Relaxed surfaces of Ta3Ga10Ru12Ge (Amm2)

Miller indices refer to the conventional cell with roughly a = 4.4 Å, b = 4.4 Å, c = 38.6 Å. A slab's termination, or an adsorbate's site, needn't be the most stable one. Unless it was free, the lattice is the bulk crystal's, which may come from another functional.

A (001) slab (10 Ga, 1 Ge, 12 Ru and 3 Ta atoms), relaxed in r2SCAN with the first 14 atoms held:
26
Lattice="4.3467 0 0 0 4.3429 0 0 0 32.7184" pbc="T T F"
Ru 2.173 0 11.903
Ru 0 2.171 11.905
Ga 0 0 13.35
Ge 2.173 2.171 13.402
Ru 2.173 0 14.793
Ru 0 2.171 14.792
Ta 0 0 16.376
Ga 2.173 2.171 16.405
Ru 2.173 0 17.906
Ru 0 2.171 17.907
Ga 0 0 19.38
Ga 2.173 2.171 19.35
Ru 2.173 0 20.832
Ru 0 2.171 20.83
Ga 0 0 7.507
Ga 2.173 2.171 7.495
Ru 2.173 0 8.773
Ru 0 2.171 8.774
Ga 0 0 10.377
Ta 2.173 2.171 10.405
Ta 2.173 2.171 22.299
Ga 0 0 22.352
Ru 2.173 0 23.975
Ru 0 2.171 23.974
Ga 0 0 25.22
Ga 2.173 2.171 25.213

A (001) slab with H added as an adsorbate (20 Ga, 2 Ge, 1 H, 24 Ru and 6 Ta atoms), relaxed in r2SCAN with the first 40 atoms held:
53
Lattice="4.3467 4.3429 0 -4.3467 4.3429 0 0 0 32.7184" pbc="T T F"
Ga 0 0 6.248
Ga 0 4.343 6.248
Ga -2.173 2.171 6.255
Ga 2.173 2.171 6.255
Ru 0 2.171 7.494
Ru -2.173 4.343 7.493
Ru 2.173 4.343 7.493
Ru 0 6.514 7.494
Ga 0 0 9.117
Ga 0 4.343 9.117
Ta -2.173 2.171 9.169
Ta 2.173 2.171 9.169
Ru 0 2.171 10.638
Ru -2.173 4.343 10.637
Ru 2.173 4.343 10.637
Ru 0 6.514 10.638
Ga 0 0 12.088
Ga -2.173 2.171 12.118
Ga 2.173 2.171 12.118
Ga 0 4.343 12.088
Ru 0 2.171 13.562
Ru -2.173 4.343 13.562
Ru 2.173 4.343 13.562
Ru 0 6.514 13.562
Ta 0 0 15.092
Ga -2.173 2.171 15.063
Ga 2.173 2.171 15.063
Ta 0 4.343 15.092
Ru 0 2.171 16.676
Ru -2.173 4.343 16.675
Ru 2.173 4.343 16.675
Ru 0 6.514 16.676
Ga 0 0 18.119
Ge -2.173 2.171 18.066
Ge 2.173 2.171 18.066
Ga 0 4.343 18.119
Ru 0 2.171 19.564
Ru -2.173 4.343 19.565
Ru 2.173 4.343 19.565
Ru 0 6.514 19.564
Ga 0 0 21.138
Ta -2.173 2.172 21.061
Ta 2.173 2.172 21.061
Ga 0 4.343 21.11
Ru 0 2.162 22.693
Ru -2.183 4.343 22.694
Ru 2.183 4.343 22.694
Ru 0 6.525 22.693
Ga -2.173 2.171 23.945
Ga 2.173 2.171 23.945
Ga 0 4.343 23.945
Ga 0 0 24.222
H 0 0.001 25.781

A (001) slab with H added as an adsorbate (20 Ga, 2 Ge, 1 H, 24 Ru and 6 Ta atoms), relaxed in r2SCAN with the first 40 atoms held:
53
Lattice="4.3467 4.3429 0 -4.3467 4.3429 0 0 0 32.7184" pbc="T T F"
Ga -2.173 2.171 6.245
Ga 2.173 2.171 6.245
Ga 0 0 6.257
Ga 0 4.343 6.257
Ru 0 2.171 7.524
Ru -2.173 4.343 7.523
Ru 2.173 4.343 7.523
Ru 0 6.514 7.524
Ga 0 0 9.127
Ga 0 4.343 9.127
Ta -2.173 2.171 9.155
Ta 2.173 2.171 9.155
Ru 0 2.171 10.655
Ru -2.173 4.343 10.653
Ru 2.173 4.343 10.653
Ru 0 6.514 10.655
Ga 0 0 12.1
Ga 0 4.343 12.1
Ge -2.173 2.171 12.152
Ge 2.173 2.171 12.152
Ru 0 2.171 13.542
Ru -2.173 4.343 13.543
Ru 2.173 4.343 13.543
Ru 0 6.514 13.542
Ta 0 0 15.126
Ta 0 4.343 15.126
Ga -2.173 2.171 15.155
Ga 2.173 2.171 15.155
Ru 0 2.171 16.657
Ru -2.173 4.343 16.656
Ru 2.173 4.343 16.656
Ru 0 6.514 16.657
Ga 0 0 18.13
Ga -2.173 2.171 18.1
Ga 2.173 2.171 18.1
Ga 0 4.343 18.13
Ru 0 2.171 19.58
Ru -2.173 4.343 19.582
Ru 2.173 4.343 19.582
Ru 0 6.514 19.58
Ga 0 0 21.145
Ta -2.173 2.172 21.056
Ta 2.173 2.172 21.056
Ga 0 4.343 21.116
Ru 0 2.156 22.715
Ru -2.189 4.343 22.716
Ru 2.189 4.343 22.716
Ru 0 6.53 22.716
Ga -2.173 2.172 23.947
Ga 2.173 2.172 23.947
Ga 0 4.343 23.929
Ga 0 0 24.238
H 0 0 25.798

A (001) slab with CO added as an adsorbate (1 C, 20 Ga, 2 Ge, 1 O, 24 Ru and 6 Ta atoms), relaxed in r2SCAN with the first 40 atoms held:
54
Lattice="4.3467 4.3429 0 -4.3467 4.3429 0 0 0 32.7184" pbc="T T F"
Ga -2.173 2.171 6.245
Ga 2.173 2.171 6.245
Ga 0 0 6.257
Ga 0 4.343 6.257
Ru 0 2.171 7.524
Ru -2.173 4.343 7.523
Ru 2.173 4.343 7.523
Ru 0 6.514 7.524
Ga 0 0 9.127
Ga 0 4.343 9.127
Ta -2.173 2.171 9.155
Ta 2.173 2.171 9.155
Ru 0 2.171 10.655
Ru -2.173 4.343 10.653
Ru 2.173 4.343 10.653
Ru 0 6.514 10.655
Ga 0 0 12.1
Ga 0 4.343 12.1
Ge -2.173 2.171 12.152
Ge 2.173 2.171 12.152
Ru 0 2.171 13.542
Ru -2.173 4.343 13.543
Ru 2.173 4.343 13.543
Ru 0 6.514 13.542
Ta 0 0 15.126
Ta 0 4.343 15.126
Ga -2.173 2.171 15.155
Ga 2.173 2.171 15.155
Ru 0 2.171 16.657
Ru -2.173 4.343 16.656
Ru 2.173 4.343 16.656
Ru 0 6.514 16.657
Ga 0 0 18.13
Ga -2.173 2.171 18.1
Ga 2.173 2.171 18.1
Ga 0 4.343 18.13
Ru 0 2.171 19.58
Ru -2.173 4.343 19.582
Ru 2.173 4.343 19.582
Ru 0 6.514 19.58
Ta -2.173 2.171 21.049
Ta 2.173 2.171 21.049
Ga 0 0 21.107
Ga 0 4.343 21.106
Ru 0 2.156 22.726
Ru -2.189 4.343 22.727
Ru 2.189 4.343 22.727
Ru 0 6.53 22.726
Ga 0 4.343 23.947
Ga -2.174 2.171 23.959
Ga 2.173 2.171 23.959
Ga 0 0 24.055
C 0.003 8.677 26.093
O 0.006 8.67 27.232

A (001) slab with CO added as an adsorbate (1 C, 20 Ga, 2 Ge, 1 O, 24 Ru and 6 Ta atoms), relaxed in r2SCAN with the first 40 atoms held:
54
Lattice="4.3467 4.3429 0 -4.3467 4.3429 0 0 0 32.7184" pbc="T T F"
Ga 0 0 6.248
Ga 0 4.343 6.248
Ga -2.173 2.171 6.255
Ga 2.173 2.171 6.255
Ru 0 2.171 7.494
Ru -2.173 4.343 7.493
Ru 2.173 4.343 7.493
Ru 0 6.514 7.494
Ga 0 0 9.117
Ga 0 4.343 9.117
Ta -2.173 2.171 9.169
Ta 2.173 2.171 9.169
Ru 0 2.171 10.638
Ru -2.173 4.343 10.637
Ru 2.173 4.343 10.637
Ru 0 6.514 10.638
Ga 0 0 12.088
Ga -2.173 2.171 12.118
Ga 2.173 2.171 12.118
Ga 0 4.343 12.088
Ru 0 2.171 13.562
Ru -2.173 4.343 13.562
Ru 2.173 4.343 13.562
Ru 0 6.514 13.562
Ta 0 0 15.092
Ga -2.173 2.171 15.063
Ga 2.173 2.171 15.063
Ta 0 4.343 15.092
Ru 0 2.171 16.676
Ru -2.173 4.343 16.675
Ru 2.173 4.343 16.675
Ru 0 6.514 16.676
Ga 0 0 18.119
Ge -2.173 2.171 18.066
Ge 2.173 2.171 18.066
Ga 0 4.343 18.119
Ru 0 2.171 19.564
Ru -2.173 4.343 19.565
Ru 2.173 4.343 19.565
Ru 0 6.514 19.564
Ga 0 0 21.097
Ta -2.173 2.172 21.058
Ta 2.173 2.172 21.058
Ga 0 4.343 21.101
Ru 0 2.152 22.698
Ru -2.194 4.344 22.699
Ru 2.194 4.344 22.699
Ru 0 6.535 22.699
Ga 0 4.343 23.937
Ga -2.173 2.172 23.966
Ga 2.173 2.173 23.966
Ga 0 0.001 24.05
C 0.001 0.003 26.092
O 0.001 0.005 27.231

A (001) slab with CO added as an adsorbate (1 C, 20 Ga, 2 Ge, 1 O, 24 Ru and 6 Ta atoms), relaxed in r2SCAN with the first 40 atoms held:
54
Lattice="4.3467 4.3429 0 -4.3467 4.3429 0 0 0 32.7184" pbc="T T F"
Ga 0 0 6.248
Ga 0 4.343 6.248
Ga -2.173 2.171 6.255
Ga 2.173 2.171 6.255
Ru 0 2.171 7.494
Ru -2.173 4.343 7.493
Ru 2.173 4.343 7.493
Ru 0 6.514 7.494
Ga 0 0 9.117
Ga 0 4.343 9.117
Ta -2.173 2.171 9.169
Ta 2.173 2.171 9.169
Ru 0 2.171 10.638
Ru -2.173 4.343 10.637
Ru 2.173 4.343 10.637
Ru 0 6.514 10.638
Ga 0 0 12.088
Ga -2.173 2.171 12.118
Ga 2.173 2.171 12.118
Ga 0 4.343 12.088
Ru 0 2.171 13.562
Ru -2.173 4.343 13.562
Ru 2.173 4.343 13.562
Ru 0 6.514 13.562
Ta 0 0 15.092
Ga -2.173 2.171 15.063
Ga 2.173 2.171 15.063
Ta 0 4.343 15.092
Ru 0 2.171 16.676
Ru -2.173 4.343 16.675
Ru 2.173 4.343 16.675
Ru 0 6.514 16.676
Ga 0 0 18.119
Ge -2.173 2.171 18.066
Ge 2.173 2.171 18.066
Ga 0 4.343 18.119
Ru 0 2.171 19.564
Ru -2.173 4.343 19.565
Ru 2.173 4.343 19.565
Ru 0 6.514 19.564
Ga 0 0 21.089
Ta -2.173 2.171 21.062
Ta 2.173 2.171 21.061
Ga 0 4.343 21.089
Ru 0.015 2.171 22.688
Ru 2.174 4.329 22.689
Ru -2.173 4.357 22.689
Ru -0.014 6.514 22.688
Ga 0 0 23.944
Ga -2.173 2.171 23.938
Ga 0 4.343 23.944
Ga 2.174 2.172 24.055
C -2.165 6.514 26.068
O -2.158 6.513 27.21

A (001) slab (20 Ga, 2 Ge, 24 Ru and 6 Ta atoms), relaxed in HSE06+D4 with the first 40 atoms held:
52
Lattice="4.3467 4.3429 0 -4.3467 4.3429 0 0 0 32.7184" pbc="T T F"
Ga 0 0 6.248
Ga 0 4.343 6.248
Ga -2.173 2.171 6.255
Ga 2.173 2.171 6.255
Ru 0 2.171 7.494
Ru -2.173 4.343 7.493
Ru 2.173 4.343 7.493
Ru 0 6.514 7.494
Ga 0 0 9.117
Ga 0 4.343 9.117
Ta -2.173 2.171 9.169
Ta 2.173 2.171 9.169
Ru 0 2.171 10.638
Ru -2.173 4.343 10.637
Ru 2.173 4.343 10.637
Ru 0 6.514 10.638
Ga 0 0 12.088
Ga -2.173 2.171 12.118
Ga 2.173 2.171 12.118
Ga 0 4.343 12.088
Ru 0 2.171 13.562
Ru -2.173 4.343 13.562
Ru 2.173 4.343 13.562
Ru 0 6.514 13.562
Ta 0 0 15.092
Ga -2.173 2.171 15.063
Ga 2.173 2.171 15.063
Ta 0 4.343 15.092
Ru 0 2.171 16.676
Ru -2.173 4.343 16.675
Ru 2.173 4.343 16.675
Ru 0 6.514 16.676
Ga 0 0 18.119
Ge -2.173 2.171 18.066
Ge 2.173 2.171 18.066
Ga 0 4.343 18.119
Ru 0 2.171 19.564
Ru -2.173 4.343 19.565
Ru 2.173 4.343 19.565
Ru 0 6.514 19.564
Ga 0 0 21.04
Ta -2.173 2.171 21.005
Ta 2.173 2.171 21.005
Ga 0 4.343 21.04
Ru 0 2.171 22.641
Ru -2.173 4.343 22.641
Ru 2.173 4.343 22.641
Ru 0 6.514 22.641
Ga 0 0 23.879
Ga -2.173 2.171 23.887
Ga 2.173 2.171 23.887
Ga 0 4.343 23.879

A (001) slab with H added as an adsorbate (20 Ga, 2 Ge, 1 H, 24 Ru and 6 Ta atoms), relaxed in HSE06+D4 with the first 40 atoms held:
53
Lattice="4.3467 4.3429 0 -4.3467 4.3429 0 0 0 32.7184" pbc="T T F"
Ga 0 0 6.248
Ga 0 4.343 6.248
Ga -2.173 2.171 6.255
Ga 2.173 2.171 6.255
Ru 0 2.171 7.494
Ru -2.173 4.343 7.493
Ru 2.173 4.343 7.493
Ru 0 6.514 7.494
Ga 0 0 9.117
Ga 0 4.343 9.117
Ta -2.173 2.171 9.169
Ta 2.173 2.171 9.169
Ru 0 2.171 10.638
Ru -2.173 4.343 10.637
Ru 2.173 4.343 10.637
Ru 0 6.514 10.638
Ga 0 0 12.088
Ga -2.173 2.171 12.118
Ga 2.173 2.171 12.118
Ga 0 4.343 12.088
Ru 0 2.171 13.562
Ru -2.173 4.343 13.562
Ru 2.173 4.343 13.562
Ru 0 6.514 13.562
Ta 0 0 15.092
Ga -2.173 2.171 15.063
Ga 2.173 2.171 15.063
Ta 0 4.343 15.092
Ru 0 2.171 16.676
Ru -2.173 4.343 16.675
Ru 2.173 4.343 16.675
Ru 0 6.514 16.676
Ga 0 0 18.119
Ge -2.173 2.171 18.066
Ge 2.173 2.171 18.066
Ga 0 4.343 18.119
Ru 0 2.171 19.564
Ru -2.173 4.343 19.565
Ru 2.173 4.343 19.565
Ru 0 6.514 19.564
Ta -2.173 2.172 21.014
Ta 2.173 2.172 21.014
Ga 0 0 21.099
Ga 0 4.343 21.058
Ru 0 2.17 22.633
Ru -2.174 4.343 22.634
Ru 2.174 4.343 22.634
Ru 0 6.516 22.634
Ga -2.173 2.171 23.874
Ga 2.173 2.171 23.874
Ga 0 4.343 23.879
Ga 0 0 24.126
H 0 0.001 25.694

A (001) slab with CO added as an adsorbate (1 C, 20 Ga, 2 Ge, 1 O, 24 Ru and 6 Ta atoms), relaxed in HSE06+D4 with the first 40 atoms held:
54
Lattice="4.3467 4.3429 0 -4.3467 4.3429 0 0 0 32.7184" pbc="T T F"
Ga 0 0 6.248
Ga 0 4.343 6.248
Ga -2.173 2.171 6.255
Ga 2.173 2.171 6.255
Ru 0 2.171 7.494
Ru -2.173 4.343 7.493
Ru 2.173 4.343 7.493
Ru 0 6.514 7.494
Ga 0 0 9.117
Ga 0 4.343 9.117
Ta -2.173 2.171 9.169
Ta 2.173 2.171 9.169
Ru 0 2.171 10.638
Ru -2.173 4.343 10.637
Ru 2.173 4.343 10.637
Ru 0 6.514 10.638
Ga 0 0 12.088
Ga -2.173 2.171 12.118
Ga 2.173 2.171 12.118
Ga 0 4.343 12.088
Ru 0 2.171 13.562
Ru -2.173 4.343 13.562
Ru 2.173 4.343 13.562
Ru 0 6.514 13.562
Ta 0 0 15.092
Ga -2.173 2.171 15.063
Ga 2.173 2.171 15.063
Ta 0 4.343 15.092
Ru 0 2.171 16.676
Ru -2.173 4.343 16.675
Ru 2.173 4.343 16.675
Ru 0 6.514 16.676
Ga 0 0 18.119
Ge -2.173 2.171 18.066
Ge 2.173 2.171 18.066
Ga 0 4.343 18.119
Ru 0 2.171 19.564
Ru -2.173 4.343 19.565
Ru 2.173 4.343 19.565
Ru 0 6.514 19.564
Ga 0 0 21.037
Ta -2.173 2.171 21.012
Ta 2.173 2.171 21.014
Ga 0 4.343 21.038
Ru 0.011 2.171 22.627
Ru 2.174 4.332 22.628
Ru -2.173 4.354 22.628
Ru -0.011 6.514 22.627
Ga 0 0 23.862
Ga -2.173 2.171 23.861
Ga 0 4.343 23.862
Ga 2.173 2.172 23.955
C 2.159 2.171 25.994
O 2.147 2.171 27.126
